Relaxed surfaces of AsY (Fm-3m)

Miller indices refer to the conventional cell with roughly a = 5.8 Å. A slab's termination, or an adsorbate's site, needn't be the most stable one. Unless it was free, the lattice is the bulk crystal's, which may come from another functional.

A (100) slab (5 As and 5 Y atoms), relaxed in PBEsol:
10
Lattice="4.0646 0 0 0 4.0646 0 0 0 26.7965" pbc="T T F"
As 0 0 7.579
Y 2.032 2.032 7.747
Y 0 0 10.518
As 2.032 2.032 10.535
As 0 0 13.398
Y 2.032 2.032 13.398
Y 0 0 16.278
As 2.032 2.032 16.261
Y 2.032 2.032 19.05
As 0 0 19.218
